Relaxed surfaces of Cu3AsSe3S (Cm)

Miller indices refer to the conventional cell with roughly a = 7.8 Å, b = 7.8 Å, c = 6.7 Å, beta = 125.3°. A slab's termination, or an adsorbate's site, needn't be the most stable one. Unless it was free, the lattice is the bulk crystal's, which may come from another functional.

A (22-3) slab with CO added as an adsorbate (10 As, 1 C, 30 Cu, 1 O, 10 S and 30 Se atoms), relaxed in RPBE with the first 48 atoms held:
82
Lattice="11.2506 0 0 -0.009 15.8825 0 0 0 22.1915" pbc="T T F"
Se 4.115 4.065 5.844
Se 9.74 4.065 5.844
As 2.474 5.868 5.842
As 8.099 5.868 5.842
S 3.953 0.018 5.901
S 9.578 0.018 5.901
Se 4.079 7.711 5.863
Se 9.704 7.711 5.863
Se 4.22 11.832 5.922
Se 9.845 11.832 5.922
Cu 3.121 1.983 6.384
Cu 8.747 1.983 6.384
Cu 3.105 9.781 6.423
Cu 8.73 9.781 6.423
Cu 3.167 13.931 6.433
Cu 8.792 13.931 6.433
Cu 5.323 15.86 7.672
Cu 10.948 15.86 7.672
Cu 5.53 7.664 7.819
Cu 11.155 7.664 7.819
Se 1.224 1.946 7.853
Se 6.85 1.946 7.853
Cu 5.52 4.066 7.857
Cu 11.145 4.066 7.857
S 1.345 5.873 7.935
S 6.97 5.873 7.935
Se 1.293 9.719 7.927
Se 6.919 9.719 7.927
Se 1.29 13.947 7.915
Se 6.915 13.947 7.915
As 5.531 11.82 7.952
As 11.156 11.82 7.952
Cu 2.664 5.894 9.775
Cu 8.289 5.894 9.775
Se 4.113 7.867 9.828
Se 9.738 7.867 9.828
As 2.697 1.901 9.916
As 8.323 1.901 9.916
Se 4.149 3.952 9.916
Se 9.774 3.952 9.916
Cu 2.795 9.953 9.882
Cu 8.42 9.953 9.882
S 4.126 11.852 9.901
S 9.751 11.852 9.901
Cu 2.805 13.731 9.878
Cu 8.431 13.731 9.878
Se 4.165 15.768 9.867
Se 9.79 15.768 9.867
S 1.268 1.889 11.85
S 6.89 1.905 11.846
As 11.224 7.872 11.848
Cu 5.433 11.941 11.787
Cu 11.091 11.866 11.811
Se 1.343 13.82 11.794
Se 6.977 13.838 11.798
Se 1.356 5.734 11.883
Se 6.971 5.763 11.885
As 5.561 7.885 11.867
Se 1.393 9.945 11.924
Se 6.946 9.982 11.907
Cu 11.186 15.838 11.913
Cu 5.556 15.856 11.916
Cu 11.091 3.74 12.045
Cu 5.465 3.755 12.043
Cu 3.021 1.759 13.262
Cu 8.635 1.788 13.263
Cu 3.278 5.87 13.298
Cu 8.894 5.884 13.308
Cu 8.859 9.873 13.315
S 4.267 7.875 13.701
S 9.9 7.894 13.682
Se 4.116 11.898 13.817
Se 9.807 11.963 13.88
Se 4.166 15.664 13.931
Se 9.79 15.697 13.931
Se 4.036 3.765 13.951
Se 9.671 3.785 13.96
Cu 2.837 9.772 13.951
As 2.603 13.787 13.966
As 8.224 13.826 13.968
C 1.986 9.612 15.607
O 1.511 9.62 16.65

A (22-3) slab with CO added as an adsorbate (10 As, 1 C, 30 Cu, 1 O, 10 S and 30 Se atoms), relaxed in RPBE with the first 48 atoms held:
82
Lattice="11.2506 0 0 -0.009 15.8825 0 0 0 22.1915" pbc="T T F"
Se 4.115 4.065 5.844
Se 9.74 4.065 5.844
As 2.474 5.868 5.842
As 8.099 5.868 5.842
S 3.953 0.018 5.901
S 9.578 0.018 5.901
Se 4.079 7.711 5.863
Se 9.704 7.711 5.863
Se 4.22 11.832 5.922
Se 9.845 11.832 5.922
Cu 3.121 1.983 6.384
Cu 8.747 1.983 6.384
Cu 3.105 9.781 6.423
Cu 8.73 9.781 6.423
Cu 3.167 13.931 6.433
Cu 8.792 13.931 6.433
Cu 5.323 15.86 7.672
Cu 10.948 15.86 7.672
Cu 5.53 7.664 7.819
Cu 11.155 7.664 7.819
Se 1.224 1.946 7.853
Se 6.85 1.946 7.853
Cu 5.52 4.066 7.857
Cu 11.145 4.066 7.857
S 1.345 5.873 7.935
S 6.97 5.873 7.935
Se 1.293 9.719 7.927
Se 6.919 9.719 7.927
Se 1.29 13.947 7.915
Se 6.915 13.947 7.915
As 5.531 11.82 7.952
As 11.156 11.82 7.952
Cu 2.664 5.894 9.775
Cu 8.289 5.894 9.775
Se 4.113 7.867 9.828
Se 9.738 7.867 9.828
As 2.697 1.901 9.916
As 8.323 1.901 9.916
Se 4.149 3.952 9.916
Se 9.774 3.952 9.916
Cu 2.795 9.953 9.882
Cu 8.42 9.953 9.882
S 4.126 11.852 9.901
S 9.751 11.852 9.901
Cu 2.805 13.731 9.878
Cu 8.431 13.731 9.878
Se 4.165 15.768 9.867
Se 9.79 15.768 9.867
S 1.291 1.902 11.833
Cu 5.424 11.919 11.823
Cu 11.051 11.926 11.828
Se 1.349 13.825 11.795
Se 6.975 13.822 11.794
S 6.878 1.899 11.865
Se 1.367 5.758 11.892
Se 6.988 5.753 11.88
As 5.584 7.87 11.857
As 11.22 7.871 11.851
Se 1.335 9.99 11.9
Se 6.959 9.983 11.896
Cu 5.587 15.851 11.892
Cu 11.201 15.857 11.896
Cu 5.501 3.743 12.012
Cu 11.107 3.747 12.022
Cu 8.636 1.795 13.266
Cu 3.284 5.873 13.343
Cu 8.901 5.894 13.312
Cu 3.243 9.896 13.319
Cu 8.861 9.877 13.32
S 4.258 7.902 13.686
S 9.906 7.899 13.689
Cu 2.59 1.822 13.8
Se 4.074 3.766 13.904
Se 9.682 3.792 13.938
Se 4.188 11.98 13.908
Se 9.797 11.968 13.907
Se 4.125 15.748 13.85
Se 9.785 15.692 13.903
As 8.212 13.83 13.969
As 2.623 13.863 13.963
C 1.583 1.865 15.391
O 1.163 1.955 16.454

A (22-3) slab (10 As, 30 Cu, 10 S and 30 Se atoms), relaxed in RPBE with the first 48 atoms held:
80
Lattice="11.2506 0 0 -0.009 15.8825 0 0 0 22.1915" pbc="T T F"
Se 4.04 3.783 5.731
Se 9.666 3.783 5.731
As 2.588 13.83 5.719
As 8.213 13.83 5.719
Se 4.17 11.967 5.785
Se 9.796 11.967 5.785
Se 4.16 15.693 5.761
Se 9.786 15.693 5.761
S 4.268 7.894 6.007
S 9.894 7.894 6.007
Cu 3.01 1.785 6.426
Cu 8.636 1.785 6.426
Cu 3.271 5.883 6.376
Cu 8.896 5.883 6.376
Cu 3.234 9.878 6.371
Cu 8.859 9.878 6.371
Cu 5.46 3.751 7.646
Cu 11.085 3.751 7.646
S 1.264 1.899 7.843
S 6.89 1.899 7.843
Se 1.356 5.741 7.808
Se 6.981 5.741 7.808
As 5.59 7.868 7.839
As 11.216 7.868 7.839
Se 1.333 9.986 7.795
Se 6.958 9.986 7.795
Cu 5.559 15.848 7.776
Cu 11.184 15.848 7.776
Cu 5.424 11.923 7.863
Cu 11.049 11.923 7.863
Se 1.347 13.828 7.896
Se 6.972 13.828 7.896
As 2.697 1.901 9.775
As 8.323 1.901 9.775
Se 4.149 3.952 9.776
Se 9.774 3.952 9.776
Cu 2.795 9.953 9.809
Cu 8.42 9.953 9.809
S 4.126 11.852 9.791
S 9.751 11.852 9.791
Cu 2.805 13.731 9.814
Cu 8.431 13.731 9.814
Se 4.165 15.768 9.825
Se 9.79 15.768 9.825
Cu 2.664 5.894 9.916
Cu 8.289 5.894 9.916
Se 4.113 7.867 9.864
Se 9.738 7.867 9.864
As 5.524 11.824 11.743
As 11.15 11.823 11.742
Se 1.224 1.95 11.837
Se 6.849 1.947 11.838
Cu 5.52 4.069 11.835
Cu 11.141 4.07 11.836
S 1.344 5.875 11.757
S 6.971 5.877 11.757
Se 1.295 9.725 11.764
Se 6.915 9.725 11.761
Se 1.29 13.947 11.777
Se 6.913 13.946 11.778
Cu 5.528 7.669 11.876
Cu 11.158 7.671 11.868
Cu 5.326 15.86 12.019
Cu 10.952 15.861 12.018
Cu 3.12 1.987 13.304
Cu 8.745 1.985 13.305
Cu 3.099 9.779 13.28
Cu 8.725 9.782 13.27
Cu 3.164 13.937 13.265
Cu 8.788 13.937 13.265
S 3.956 0.023 13.789
S 9.584 0.023 13.79
As 2.475 5.869 13.849
As 8.102 5.871 13.849
Se 4.081 7.711 13.831
Se 9.708 7.714 13.827
Se 4.211 11.835 13.775
Se 9.84 11.834 13.773
Se 4.119 4.067 13.852
Se 9.742 4.066 13.852
